Relaxed structures from a DFT study of S at the Σ9 (114)[1-10] symmetric tilt grain boundary in fcc Rh

They can include metastable forms and reference structures, such as a clean host or a free molecule. Learned potentials proposed many of the starting structures, and made any amorphous part.

A periodic cell (216 Rh and 1 S atoms), relaxed in r2SCAN with the first 32 atoms held:
217
Lattice="10.7498 0 0 5.3749 11.4019 0 0 0 24.5042" pbc="T T T"
Rh 3.359 2.843 0.064
Rh 6.047 2.843 0.064
Rh 8.734 2.843 0.064
Rh 11.422 2.843 0.064
Rh 6.047 10.683 0.658
Rh 8.734 10.683 0.658
Rh 11.422 10.683 0.658
Rh 14.109 10.683 0.658
Rh 3.359 6.33 1.08
Rh 6.047 6.33 1.08
Rh 8.734 6.33 1.08
Rh 11.422 6.33 1.08
Rh 2.016 1.375 1.727
Rh 4.703 1.375 1.727
Rh 7.39 1.375 1.727
Rh 10.078 1.375 1.727
Rh 3.359 7.076 22.777
Rh 6.047 7.076 22.777
Rh 8.734 7.076 22.777
Rh 11.422 7.076 22.777
Rh 2.016 0.629 23.424
Rh 4.703 0.629 23.424
Rh 7.39 0.629 23.424
Rh 10.078 0.629 23.424
Rh 4.703 4.982 23.847
Rh 7.39 4.982 23.847
Rh 10.078 4.982 23.847
Rh 12.766 4.982 23.847
Rh 4.703 8.544 24.44
Rh 7.39 8.544 24.44
Rh 10.078 8.544 24.44
Rh 12.766 8.544 24.44
Rh 2.014 4.123 2.217
Rh 4.702 4.123 2.221
Rh 7.39 4.122 2.221
Rh 10.077 4.122 2.218
Rh 6.046 8.623 2.232
Rh 8.736 8.621 2.232
Rh 11.421 8.621 2.231
Rh 14.105 8.621 2.232
Rh 6.047 11.06 3.188
Rh 8.74 11.058 3.187
Rh 11.422 11.056 3.19
Rh 14.104 11.058 3.186
Rh 4.702 6.624 3.368
Rh 7.391 6.624 3.368
Rh 10.08 6.62 3.37
Rh 12.764 6.621 3.37
Rh 3.361 2.266 3.828
Rh 6.047 2.261 3.836
Rh 8.732 2.266 3.828
Rh 11.422 2.264 3.83
Rh 4.697 9.16 4.421
Rh 7.396 9.16 4.421
Rh 10.082 9.155 4.432
Rh 12.761 9.155 4.432
Rh 3.359 4.723 4.635
Rh 6.046 4.722 4.632
Rh 8.733 4.723 4.634
Rh 11.421 4.723 4.636
Rh 2.032 0.363 5.304
Rh 4.711 0.364 5.313
Rh 7.383 0.364 5.314
Rh 10.061 0.363 5.304
Rh 6.047 7.224 5.612
Rh 8.738 7.222 5.62
Rh 11.422 7.224 5.63
Rh 14.106 7.222 5.62
Rh 2.024 2.85 6.103
Rh 4.707 2.841 6.104
Rh 7.387 2.841 6.104
Rh 10.069 2.85 6.103
Rh 6.047 9.835 6.574
Rh 8.74 9.859 6.599
Rh 11.422 9.857 6.619
Rh 14.103 9.86 6.599
Rh 4.705 5.317 6.898
Rh 7.389 5.317 6.897
Rh 10.078 5.324 6.906
Rh 12.766 5.324 6.905
Rh 0.672 1.006 7.484
Rh 3.391 0.973 7.57
Rh 6.047 0.952 7.587
Rh 8.703 0.973 7.571
Rh 4.709 7.909 7.808
Rh 7.385 7.909 7.809
Rh 10.076 7.934 7.818
Rh 12.768 7.934 7.818
Rh 6.047 3.409 8.382
Rh 3.37 3.456 8.352
Rh 8.724 3.457 8.352
Rh 11.422 3.489 8.373
Rh 7.476 10.364 8.841
Rh 15.367 10.363 8.841
Rh 10.09 10.464 8.889
Rh 12.754 10.465 8.89
Rh 3.366 6.026 9.039
Rh 6.047 5.988 9.031
Rh 8.728 6.026 9.039
Rh 11.422 6.054 9.045
S 0.672 0.431 9.669
Rh 4.757 1.541 10.02
Rh 7.336 1.541 10.027
Rh 6.048 8.363 10.045
Rh 11.422 8.47 10.04
Rh 8.739 8.442 10.052
Rh 14.106 8.442 10.053
Rh 2.221 1.82 10.165
Rh 9.873 1.822 10.163
Rh 4.703 4.283 10.498
Rh 7.39 4.283 10.498
Rh 10.084 4.377 10.535
Rh 12.76 4.377 10.535
Rh 8.76 10.734 11.233
Rh 14.083 10.735 11.233
Rh 11.421 10.771 11.195
Rh 6.047 10.521 11.428
Rh 6.046 6.34 11.583
Rh 3.36 6.379 11.587
Rh 8.732 6.379 11.587
Rh 11.421 6.417 11.608
Rh 6.045 2.91 12.234
Rh 11.421 2.942 12.264
Rh 3.364 2.964 12.293
Rh 8.727 2.962 12.291
Rh 4.697 8.45 12.415
Rh 7.395 8.448 12.416
Rh 10.071 8.531 12.359
Rh 12.77 8.531 12.359
Rh 2.021 0.766 12.918
Rh 4.701 0.77 12.912
Rh 7.389 0.77 12.912
Rh 10.071 0.766 12.918
Rh 4.707 5.125 13.397
Rh 7.386 5.124 13.397
Rh 10.077 5.13 13.391
Rh 12.765 5.131 13.392
Rh 6.046 10.032 14.033
Rh 8.733 10.057 13.978
Rh 11.42 10.058 13.973
Rh 14.108 10.056 13.978
Rh 2.013 2.809 14.541
Rh 4.712 2.806 14.539
Rh 7.382 2.806 14.538
Rh 10.08 2.809 14.541
Rh 8.737 7.302 14.549
Rh 11.422 7.305 14.513
Rh 14.107 7.303 14.548
Rh 6.047 7.292 14.574
Rh 2.016 0.364 15.465
Rh 4.703 0.364 15.457
Rh 7.389 0.364 15.457
Rh 10.076 0.364 15.464
Rh 3.356 4.8 15.672
Rh 6.047 4.795 15.678
Rh 8.736 4.8 15.672
Rh 11.421 4.804 15.671
Rh 4.696 9.161 16.125
Rh 7.399 9.161 16.125
Rh 10.081 9.162 16.107
Rh 12.763 9.162 16.107
Rh 3.36 2.25 16.725
Rh 6.046 2.246 16.731
Rh 8.733 2.25 16.725
Rh 11.421 2.252 16.727
Rh 4.701 6.697 16.937
Rh 7.39 6.697 16.937
Rh 10.078 6.7 16.934
Rh 12.763 6.7 16.934
Rh 6.045 11.041 17.593
Rh 8.736 11.041 17.593
Rh 11.421 11.04 17.591
Rh 14.105 11.041 17.593
Rh 2.015 4.192 17.909
Rh 4.702 4.191 17.91
Rh 7.39 4.191 17.91
Rh 10.077 4.192 17.909
Rh 6.046 8.569 18.397
Rh 8.736 8.569 18.396
Rh 11.421 8.568 18.392
Rh 14.106 8.569 18.396
Rh 2.016 1.532 18.898
Rh 4.702 1.531 18.9
Rh 7.39 1.531 18.9
Rh 10.076 1.531 18.898
Rh 3.358 6.095 19.199
Rh 6.046 6.095 19.198
Rh 8.735 6.095 19.199
Rh 11.421 6.094 19.2
Rh 7.391 10.436 19.864
Rh 10.078 10.435 19.864
Rh 12.765 10.436 19.864
Rh 15.453 10.436 19.865
Rh 3.358 3.469 20.078
Rh 6.046 3.47 20.079
Rh 8.734 3.469 20.078
Rh 11.421 3.469 20.078
Rh 4.701 7.978 20.67
Rh 7.389 7.978 20.67
Rh 10.077 7.978 20.671
Rh 12.763 7.978 20.671
Rh 0.671 0.925 21.142
Rh 3.358 0.924 21.142
Rh 6.046 0.924 21.143
Rh 8.733 0.924 21.142
Rh 4.701 5.365 21.317
Rh 7.39 5.365 21.317
Rh 10.078 5.363 21.318
Rh 12.764 5.363 21.318
Rh 2.015 2.925 22.274
Rh 4.702 2.926 22.273
Rh 7.39 2.925 22.273
Rh 10.077 2.925 22.274
Rh 6.045 9.828 22.289
Rh 8.733 9.827 22.288
Rh 11.42 9.826 22.288
Rh 14.108 9.826 22.288

A periodic cell (216 Rh and 1 S atoms), relaxed in r2SCAN with the first 32 atoms held:
217
Lattice="10.7498 0 0 5.3749 11.4019 0 0 0 24.5042" pbc="T T T"
Rh 3.359 2.843 0.064
Rh 6.047 2.843 0.064
Rh 8.734 2.843 0.064
Rh 11.422 2.843 0.064
Rh 6.047 10.683 0.658
Rh 8.734 10.683 0.658
Rh 11.422 10.683 0.658
Rh 14.109 10.683 0.658
Rh 3.359 6.33 1.08
Rh 6.047 6.33 1.08
Rh 8.734 6.33 1.08
Rh 11.422 6.33 1.08
Rh 2.016 1.375 1.727
Rh 4.703 1.375 1.727
Rh 7.39 1.375 1.727
Rh 10.078 1.375 1.727
Rh 3.359 7.076 22.777
Rh 6.047 7.076 22.777
Rh 8.734 7.076 22.777
Rh 11.422 7.076 22.777
Rh 2.016 0.629 23.424
Rh 4.703 0.629 23.424
Rh 7.39 0.629 23.424
Rh 10.078 0.629 23.424
Rh 4.703 4.982 23.847
Rh 7.39 4.982 23.847
Rh 10.078 4.982 23.847
Rh 12.766 4.982 23.847
Rh 4.703 8.544 24.44
Rh 7.39 8.544 24.44
Rh 10.078 8.544 24.44
Rh 12.766 8.544 24.44
Rh 2.014 4.124 2.209
Rh 4.702 4.123 2.212
Rh 7.39 4.124 2.211
Rh 10.078 4.124 2.209
Rh 6.046 8.624 2.234
Rh 8.734 8.622 2.234
Rh 11.42 8.62 2.234
Rh 14.107 8.622 2.234
Rh 11.422 11.049 3.176
Rh 6.047 11.059 3.188
Rh 8.739 11.055 3.183
Rh 14.105 11.055 3.183
Rh 4.702 6.625 3.366
Rh 7.392 6.625 3.366
Rh 10.079 6.624 3.367
Rh 12.764 6.624 3.367
Rh 3.36 2.261 3.821
Rh 6.047 2.259 3.823
Rh 8.733 2.261 3.821
Rh 11.421 2.264 3.82
Rh 4.702 9.167 4.433
Rh 7.391 9.167 4.433
Rh 10.077 9.162 4.438
Rh 12.766 9.162 4.438
Rh 3.358 4.721 4.622
Rh 6.046 4.72 4.618
Rh 8.734 4.721 4.622
Rh 11.421 4.723 4.623
Rh 2.019 0.36 5.304
Rh 4.716 0.356 5.295
Rh 7.379 0.356 5.294
Rh 10.076 0.36 5.304
Rh 6.047 7.234 5.609
Rh 8.733 7.228 5.616
Rh 11.422 7.226 5.623
Rh 14.11 7.228 5.616
Rh 2.016 2.839 6.08
Rh 4.709 2.837 6.078
Rh 7.384 2.837 6.078
Rh 10.077 2.84 6.08
Rh 6.047 9.86 6.624
Rh 8.735 9.862 6.622
Rh 11.421 9.858 6.625
Rh 14.108 9.861 6.622
Rh 4.71 5.322 6.875
Rh 7.384 5.322 6.875
Rh 10.076 5.322 6.886
Rh 12.767 5.322 6.886
Rh 0.672 0.938 7.54
Rh 8.707 0.95 7.522
Rh 3.388 0.95 7.523
Rh 6.048 0.944 7.576
Rh 4.701 7.918 7.806
Rh 7.392 7.918 7.806
Rh 10.079 7.927 7.814
Rh 12.765 7.927 7.814
Rh 6.047 3.407 8.348
Rh 3.386 3.452 8.3
Rh 8.707 3.453 8.3
Rh 11.422 3.455 8.316
Rh 7.389 10.447 8.89
Rh 15.455 10.447 8.89
Rh 10.074 10.462 8.886
Rh 12.769 10.463 8.886
Rh 3.363 6.017 9.02
Rh 6.047 5.992 9.01
Rh 8.73 6.017 9.019
Rh 11.422 6.022 9.033
Rh 2.178 1.626 9.77
Rh 9.915 1.625 9.77
Rh 4.736 1.55 10.048
Rh 6.048 8.378 10.001
Rh 8.729 8.449 10.035
Rh 11.423 8.45 10.035
Rh 14.116 8.449 10.036
Rh 7.358 1.551 10.053
Rh 2.019 4.269 10.452
Rh 4.699 4.264 10.455
Rh 7.395 4.264 10.455
Rh 10.075 4.269 10.451
Rh 8.762 10.738 11.191
Rh 14.082 10.739 11.19
Rh 11.422 10.756 11.19
S 0.672 1.272 11.265
Rh 6.047 10.456 11.366
Rh 6.046 6.318 11.546
Rh 8.735 6.346 11.55
Rh 3.357 6.347 11.55
Rh 11.421 6.349 11.571
Rh 6.045 2.925 12.225
Rh 3.379 2.978 12.255
Rh 8.712 2.979 12.255
Rh 11.42 3.148 12.421
Rh 4.689 8.42 12.401
Rh 7.404 8.42 12.401
Rh 10.078 8.494 12.354
Rh 12.764 8.495 12.354
Rh 4.711 0.769 12.896
Rh 7.38 0.769 12.896
Rh 2.086 0.768 12.969
Rh 10.006 0.768 12.968
Rh 4.703 5.159 13.404
Rh 7.39 5.159 13.404
Rh 10.054 5.215 13.44
Rh 12.788 5.214 13.44
Rh 6.046 10.004 14.029
Rh 8.732 10.046 13.974
Rh 14.11 10.047 13.974
Rh 11.421 10.055 13.964
Rh 4.709 2.821 14.53
Rh 7.384 2.821 14.53
Rh 11.422 7.33 14.55
Rh 2.045 2.841 14.584
Rh 10.048 2.841 14.584
Rh 6.047 7.299 14.571
Rh 8.729 7.333 14.588
Rh 14.115 7.333 14.586
Rh 4.704 0.369 15.45
Rh 2.013 0.363 15.49
Rh 7.389 0.369 15.45
Rh 10.08 0.363 15.49
Rh 3.369 4.817 15.692
Rh 6.047 4.804 15.682
Rh 8.724 4.817 15.692
Rh 11.422 4.814 15.689
Rh 4.701 9.175 16.136
Rh 7.394 9.175 16.136
Rh 10.079 9.176 16.111
Rh 12.765 9.176 16.111
Rh 6.046 2.249 16.725
Rh 3.372 2.252 16.737
Rh 8.721 2.252 16.737
Rh 11.421 2.254 16.74
Rh 10.078 6.71 16.947
Rh 12.764 6.71 16.947
Rh 4.704 6.708 16.95
Rh 7.388 6.708 16.95
Rh 6.046 11.045 17.621
Rh 11.421 11.047 17.591
Rh 8.738 11.05 17.601
Rh 14.103 11.051 17.601
Rh 2.018 4.196 17.92
Rh 4.708 4.194 17.921
Rh 7.385 4.195 17.921
Rh 10.075 4.196 17.92
Rh 6.047 8.577 18.409
Rh 8.737 8.577 18.404
Rh 11.422 8.575 18.396
Rh 14.106 8.577 18.404
Rh 2.018 1.539 18.906
Rh 4.706 1.536 18.906
Rh 7.386 1.536 18.906
Rh 10.074 1.539 18.906
Rh 3.36 6.1 19.205
Rh 6.046 6.101 19.207
Rh 8.734 6.101 19.205
Rh 11.421 6.1 19.206
Rh 7.393 10.441 19.874
Rh 10.08 10.44 19.866
Rh 12.764 10.439 19.867
Rh 15.451 10.441 19.874
Rh 3.361 3.473 20.083
Rh 6.046 3.471 20.088
Rh 8.732 3.473 20.083
Rh 11.421 3.472 20.083
Rh 4.701 7.982 20.676
Rh 7.39 7.983 20.676
Rh 10.078 7.982 20.676
Rh 12.762 7.982 20.675
Rh 0.671 0.929 21.146
Rh 3.36 0.928 21.146
Rh 6.046 0.925 21.147
Rh 8.732 0.927 21.146
Rh 4.702 5.366 21.321
Rh 7.39 5.367 21.32
Rh 10.077 5.365 21.32
Rh 12.764 5.365 21.32
Rh 2.015 2.926 22.276
Rh 4.702 2.927 22.277
Rh 7.39 2.927 22.276
Rh 10.077 2.927 22.276
Rh 6.045 9.83 22.293
Rh 8.733 9.829 22.291
Rh 11.42 9.827 22.296
Rh 14.107 9.829 22.29

A periodic cell (216 Rh and 1 S atoms), relaxed in r2SCAN with the first 32 atoms held:
217
Lattice="10.7498 0 0 5.3749 11.4019 0 0 0 24.5042" pbc="T T T"
Rh 3.359 2.843 0.064
Rh 6.047 2.843 0.064
Rh 8.734 2.843 0.064
Rh 11.422 2.843 0.064
Rh 6.047 10.683 0.658
Rh 8.734 10.683 0.658
Rh 11.422 10.683 0.658
Rh 14.109 10.683 0.658
Rh 3.359 6.33 1.08
Rh 6.047 6.33 1.08
Rh 8.734 6.33 1.08
Rh 11.422 6.33 1.08
Rh 2.016 1.375 1.727
Rh 4.703 1.375 1.727
Rh 7.39 1.375 1.727
Rh 10.078 1.375 1.727
Rh 3.359 7.076 22.777
Rh 6.047 7.076 22.777
Rh 8.734 7.076 22.777
Rh 11.422 7.076 22.777
Rh 2.016 0.629 23.424
Rh 4.703 0.629 23.424
Rh 7.39 0.629 23.424
Rh 10.078 0.629 23.424
Rh 4.703 4.982 23.847
Rh 7.39 4.982 23.847
Rh 10.078 4.982 23.847
Rh 12.766 4.982 23.847
Rh 4.703 8.544 24.44
Rh 7.39 8.544 24.44
Rh 10.078 8.544 24.44
Rh 12.766 8.544 24.44
Rh 2.015 4.121 2.219
Rh 4.702 4.121 2.22
Rh 7.39 4.122 2.217
Rh 10.077 4.123 2.215
Rh 6.047 8.622 2.234
Rh 8.733 8.62 2.233
Rh 11.419 8.622 2.235
Rh 14.108 8.624 2.234
Rh 6.05 11.057 3.189
Rh 8.734 11.052 3.184
Rh 11.419 11.057 3.189
Rh 14.109 11.06 3.19
Rh 4.703 6.62 3.367
Rh 7.391 6.621 3.369
Rh 10.077 6.621 3.369
Rh 12.765 6.621 3.368
Rh 3.36 2.256 3.832
Rh 6.045 2.261 3.83
Rh 8.734 2.268 3.827
Rh 11.423 2.261 3.83
Rh 4.703 9.16 4.431
Rh 7.393 9.161 4.437
Rh 10.075 9.161 4.437
Rh 12.765 9.16 4.43
Rh 3.359 4.715 4.635
Rh 6.044 4.721 4.631
Rh 8.734 4.724 4.637
Rh 11.423 4.72 4.631
Rh 2.022 0.359 5.311
Rh 4.697 0.36 5.311
Rh 7.39 0.364 5.311
Rh 10.079 0.364 5.311
Rh 6.044 7.221 5.616
Rh 8.734 7.227 5.62
Rh 11.425 7.222 5.616
Rh 14.109 7.214 5.616
Rh 2.022 2.831 6.1
Rh 4.697 2.832 6.101
Rh 7.373 2.84 6.095
Rh 10.095 2.84 6.095
Rh 14.109 9.85 6.602
Rh 6.053 9.857 6.612
Rh 8.734 9.872 6.634
Rh 11.415 9.856 6.611
Rh 4.7 5.308 6.904
Rh 7.378 5.335 6.899
Rh 10.091 5.335 6.899
Rh 12.769 5.308 6.904
Rh 0.682 0.945 7.549
Rh 6.038 0.945 7.549
Rh 8.735 0.928 7.557
Rh 3.36 0.958 7.595
Rh 4.702 7.914 7.802
Rh 7.388 7.935 7.806
Rh 10.081 7.935 7.806
Rh 12.768 7.914 7.802
Rh 8.735 3.483 8.246
Rh 3.36 3.424 8.384
Rh 6.008 3.409 8.367
Rh 11.461 3.41 8.366
Rh 12.768 10.381 8.847
Rh 15.451 10.382 8.848
Rh 7.389 10.476 8.9
Rh 10.079 10.475 8.9
Rh 3.359 6.019 9.04
Rh 6.04 6.026 9.036
Rh 11.428 6.027 9.036
Rh 8.734 6.068 9.039
Rh 7.159 1.274 9.989
Rh 10.31 1.274 9.991
Rh 6.056 8.435 10.019
Rh 11.415 8.435 10.02
Rh 14.11 8.429 10.023
Rh 8.735 8.476 10.026
Rh 2.08 1.608 10.057
Rh 4.641 1.606 10.058
S 8.734 2.664 10.31
Rh 4.697 4.315 10.513
Rh 12.772 4.315 10.513
Rh 7.32 4.387 10.53
Rh 10.149 4.387 10.529
Rh 14.109 10.7 11.216
Rh 8.734 10.761 11.195
Rh 6.061 10.652 11.268
Rh 11.408 10.652 11.268
Rh 3.358 6.396 11.593
Rh 6.024 6.412 11.615
Rh 8.734 6.421 11.597
Rh 11.442 6.412 11.615
Rh 3.358 2.896 12.228
Rh 6.017 2.909 12.259
Rh 11.449 2.91 12.259
Rh 8.733 3.087 12.446
Rh 4.692 8.538 12.355
Rh 7.391 8.525 12.357
Rh 10.075 8.526 12.356
Rh 12.774 8.538 12.355
Rh 2.012 0.744 12.903
Rh 4.704 0.744 12.903
Rh 7.396 0.771 12.894
Rh 10.07 0.771 12.894
Rh 4.697 5.119 13.384
Rh 12.77 5.119 13.384
Rh 7.373 5.182 13.426
Rh 10.094 5.181 13.426
Rh 6.042 10.056 13.989
Rh 8.733 10.055 13.977
Rh 11.424 10.055 13.988
Rh 14.108 10.068 13.979
Rh 2.021 2.802 14.528
Rh 4.698 2.802 14.528
Rh 6.038 7.319 14.537
Rh 8.734 7.321 14.537
Rh 11.43 7.319 14.537
Rh 14.109 7.316 14.512
Rh 7.354 2.814 14.569
Rh 10.114 2.814 14.569
Rh 2.015 0.364 15.457
Rh 4.702 0.364 15.457
Rh 7.39 0.376 15.457
Rh 10.077 0.376 15.457
Rh 3.359 4.806 15.667
Rh 6.036 4.809 15.678
Rh 8.734 4.803 15.68
Rh 11.431 4.809 15.678
Rh 4.701 9.174 16.112
Rh 7.39 9.163 16.109
Rh 10.079 9.163 16.108
Rh 12.768 9.174 16.112
Rh 6.032 2.249 16.741
Rh 11.435 2.248 16.741
Rh 3.359 2.253 16.721
Rh 8.734 2.253 16.732
Rh 4.698 6.708 16.931
Rh 7.387 6.703 16.934
Rh 10.078 6.703 16.934
Rh 12.767 6.708 16.931
Rh 6.046 11.044 17.592
Rh 8.733 11.041 17.59
Rh 11.42 11.044 17.592
Rh 14.108 11.048 17.592
Rh 2.02 4.197 17.911
Rh 4.698 4.197 17.911
Rh 7.386 4.194 17.91
Rh 10.082 4.193 17.91
Rh 6.045 8.573 18.391
Rh 8.734 8.57 18.393
Rh 11.422 8.572 18.391
Rh 14.109 8.577 18.395
Rh 2.018 1.53 18.904
Rh 4.699 1.53 18.904
Rh 7.388 1.534 18.901
Rh 10.079 1.534 18.9
Rh 3.359 6.101 19.197
Rh 6.045 6.098 19.197
Rh 8.734 6.096 19.196
Rh 11.423 6.098 19.197
Rh 7.39 10.436 19.863
Rh 10.079 10.436 19.863
Rh 12.766 10.439 19.863
Rh 15.453 10.439 19.863
Rh 3.358 3.47 20.082
Rh 6.044 3.472 20.078
Rh 8.733 3.471 20.077
Rh 11.423 3.471 20.078
Rh 4.702 7.981 20.67
Rh 7.389 7.979 20.669
Rh 10.076 7.979 20.669
Rh 12.763 7.981 20.67
Rh 0.671 0.925 21.144
Rh 3.359 0.923 21.144
Rh 6.046 0.925 21.144
Rh 8.733 0.926 21.143
Rh 4.702 5.367 21.316
Rh 7.39 5.365 21.315
Rh 10.077 5.366 21.316
Rh 12.765 5.367 21.316
Rh 2.015 2.926 22.274
Rh 4.702 2.926 22.274
Rh 7.389 2.926 22.273
Rh 10.077 2.926 22.273
Rh 6.046 9.827 22.287
Rh 8.733 9.827 22.287
Rh 11.42 9.827 22.288
Rh 14.108 9.828 22.289

A periodic cell (215 Rh and 1 S atoms), relaxed in r2SCAN with the first 32 atoms held:
216
Lattice="10.7498 0 0 5.3749 11.4019 0 0 0 24.5042" pbc="T T T"
Rh 3.359 2.843 0.064
Rh 6.047 2.843 0.064
Rh 8.734 2.843 0.064
Rh 11.422 2.843 0.064
Rh 6.047 10.683 0.658
Rh 8.734 10.683 0.658
Rh 11.422 10.683 0.658
Rh 14.109 10.683 0.658
Rh 3.359 6.33 1.08
Rh 6.047 6.33 1.08
Rh 8.734 6.33 1.08
Rh 11.422 6.33 1.08
Rh 2.016 1.375 1.727
Rh 4.703 1.375 1.727
Rh 7.39 1.375 1.727
Rh 10.078 1.375 1.727
Rh 3.359 7.076 22.777
Rh 6.047 7.076 22.777
Rh 8.734 7.076 22.777
Rh 11.422 7.076 22.777
Rh 2.016 0.629 23.424
Rh 4.703 0.629 23.424
Rh 7.39 0.629 23.424
Rh 10.078 0.629 23.424
Rh 4.703 4.982 23.847
Rh 7.39 4.982 23.847
Rh 10.078 4.982 23.847
Rh 12.766 4.982 23.847
Rh 4.703 8.544 24.44
Rh 7.39 8.544 24.44
Rh 10.078 8.544 24.44
Rh 12.766 8.544 24.44
Rh 2.015 4.114 2.225
Rh 4.702 4.113 2.231
Rh 7.39 4.112 2.232
Rh 10.077 4.114 2.226
Rh 6.046 8.617 2.239
Rh 8.733 8.615 2.238
Rh 11.42 8.615 2.238
Rh 14.108 8.615 2.238
Rh 6.047 11.05 3.197
Rh 8.737 11.047 3.193
Rh 11.422 11.047 3.19
Rh 14.107 11.048 3.193
Rh 4.703 6.609 3.376
Rh 7.39 6.609 3.376
Rh 10.078 6.609 3.375
Rh 12.765 6.609 3.375
Rh 3.358 2.247 3.846
Rh 6.047 2.25 3.847
Rh 8.735 2.247 3.846
Rh 11.422 2.25 3.841
Rh 4.702 9.149 4.442
Rh 7.391 9.149 4.442
Rh 10.079 9.147 4.443
Rh 12.764 9.147 4.443
Rh 3.357 4.706 4.648
Rh 8.735 4.706 4.648
Rh 11.421 4.708 4.647
Rh 6.046 4.707 4.651
Rh 2.017 0.346 5.327
Rh 4.712 0.347 5.318
Rh 7.383 0.347 5.318
Rh 10.077 0.346 5.327
Rh 6.047 7.203 5.631
Rh 8.736 7.202 5.63
Rh 11.422 7.205 5.63
Rh 14.107 7.203 5.63
Rh 2.014 2.822 6.122
Rh 4.702 2.82 6.124
Rh 7.391 2.82 6.124
Rh 10.079 2.822 6.123
Rh 6.047 9.824 6.628
Rh 8.741 9.839 6.63
Rh 11.421 9.848 6.635
Rh 14.103 9.838 6.63
Rh 4.698 5.293 6.924
Rh 7.396 5.293 6.924
Rh 10.083 5.295 6.927
Rh 12.76 5.295 6.927
Rh 0.672 0.925 7.569
Rh 3.367 0.937 7.572
Rh 6.047 0.942 7.601
Rh 8.728 0.936 7.572
Rh 4.692 7.891 7.821
Rh 7.402 7.891 7.821
Rh 10.084 7.899 7.822
Rh 12.759 7.899 7.823
Rh 3.368 3.401 8.39
Rh 6.047 3.4 8.4
Rh 8.727 3.401 8.391
Rh 11.422 3.42 8.38
Rh 7.394 10.422 8.876
Rh 15.45 10.421 8.876
Rh 10.078 10.455 8.892
Rh 12.765 10.454 8.892
Rh 6.047 6 9.046
Rh 3.337 5.99 9.064
Rh 8.756 5.99 9.064
Rh 11.421 5.994 9.079
Rh 2.061 1.474 9.938
Rh 10.034 1.472 9.938
Rh 4.706 1.551 10.046
Rh 7.389 1.552 10.045
Rh 6.048 8.426 10.015
Rh 8.74 8.44 10.026
Rh 14.105 8.44 10.026
Rh 11.422 8.454 10.028
Rh 4.696 4.291 10.498
Rh 7.398 4.291 10.498
Rh 1.997 4.216 10.624
Rh 10.097 4.216 10.624
Rh 6.047 10.672 11.212
Rh 8.746 10.729 11.2
Rh 14.097 10.729 11.2
Rh 11.422 10.759 11.191
S 11.422 2.382 11.473
Rh 3.36 6.386 11.585
Rh 6.047 6.378 11.578
Rh 8.733 6.386 11.585
Rh 11.422 6.385 11.59
Rh 6.046 2.915 12.233
Rh 3.465 2.952 12.284
Rh 8.627 2.95 12.284
Rh 4.703 8.523 12.341
Rh 7.39 8.523 12.341
Rh 10.076 8.531 12.34
Rh 12.766 8.531 12.34
Rh 1.998 0.882 12.822
Rh 10.094 0.881 12.821
Rh 4.699 0.756 12.899
Rh 7.393 0.756 12.899
Rh 4.704 5.142 13.388
Rh 7.39 5.141 13.388
Rh 10.08 5.181 13.402
Rh 12.765 5.181 13.402
Rh 6.046 10.089 13.939
Rh 8.725 10.084 13.949
Rh 14.118 10.084 13.949
Rh 11.421 10.062 13.962
Rh 4.707 2.824 14.537
Rh 7.387 2.824 14.537
Rh 2.001 2.864 14.495
Rh 10.093 2.863 14.495
Rh 6.048 7.319 14.506
Rh 8.725 7.342 14.537
Rh 11.423 7.324 14.515
Rh 14.12 7.343 14.537
Rh 2.011 0.399 15.402
Rh 4.7 0.376 15.442
Rh 7.394 0.376 15.442
Rh 10.083 0.399 15.402
Rh 3.357 4.822 15.662
Rh 6.047 4.819 15.663
Rh 8.737 4.821 15.662
Rh 11.422 4.82 15.657
Rh 4.706 9.185 16.077
Rh 7.389 9.185 16.077
Rh 10.075 9.178 16.088
Rh 12.769 9.178 16.087
Rh 3.357 2.263 16.708
Rh 6.047 2.26 16.715
Rh 8.737 2.263 16.708
Rh 11.421 2.274 16.692
Rh 4.705 6.721 16.921
Rh 7.387 6.721 16.921
Rh 10.075 6.718 16.927
Rh 12.767 6.718 16.928
Rh 6.046 11.062 17.557
Rh 8.724 11.058 17.565
Rh 11.421 11.054 17.572
Rh 14.118 11.058 17.565
Rh 2.016 4.204 17.902
Rh 4.704 4.207 17.899
Rh 7.39 4.206 17.9
Rh 10.077 4.204 17.901
Rh 6.047 8.59 18.376
Rh 8.732 8.587 18.378
Rh 11.422 8.584 18.376
Rh 14.111 8.586 18.378
Rh 2.011 1.546 18.881
Rh 4.692 1.546 18.876
Rh 7.4 1.546 18.877
Rh 10.082 1.546 18.881
Rh 3.36 6.109 19.188
Rh 6.047 6.111 19.189
Rh 8.733 6.109 19.188
Rh 11.422 6.107 19.189
Rh 7.388 10.448 19.842
Rh 10.076 10.448 19.844
Rh 12.768 10.449 19.844
Rh 15.456 10.448 19.842
Rh 3.359 3.479 20.071
Rh 6.046 3.474 20.071
Rh 8.734 3.479 20.071
Rh 11.421 3.478 20.071
Rh 4.702 7.99 20.664
Rh 7.389 7.99 20.664
Rh 10.076 7.99 20.662
Rh 12.764 7.99 20.662
Rh 0.671 0.931 21.135
Rh 3.359 0.932 21.132
Rh 6.046 0.931 21.128
Rh 8.734 0.932 21.132
Rh 4.703 5.372 21.311
Rh 7.389 5.372 21.31
Rh 10.077 5.373 21.311
Rh 12.765 5.373 21.31
Rh 2.015 2.93 22.27
Rh 4.702 2.929 22.268
Rh 7.39 2.929 22.267
Rh 10.077 2.929 22.27
Rh 6.046 9.832 22.282
Rh 8.732 9.832 22.279
Rh 11.42 9.834 22.274
Rh 14.109 9.832 22.278
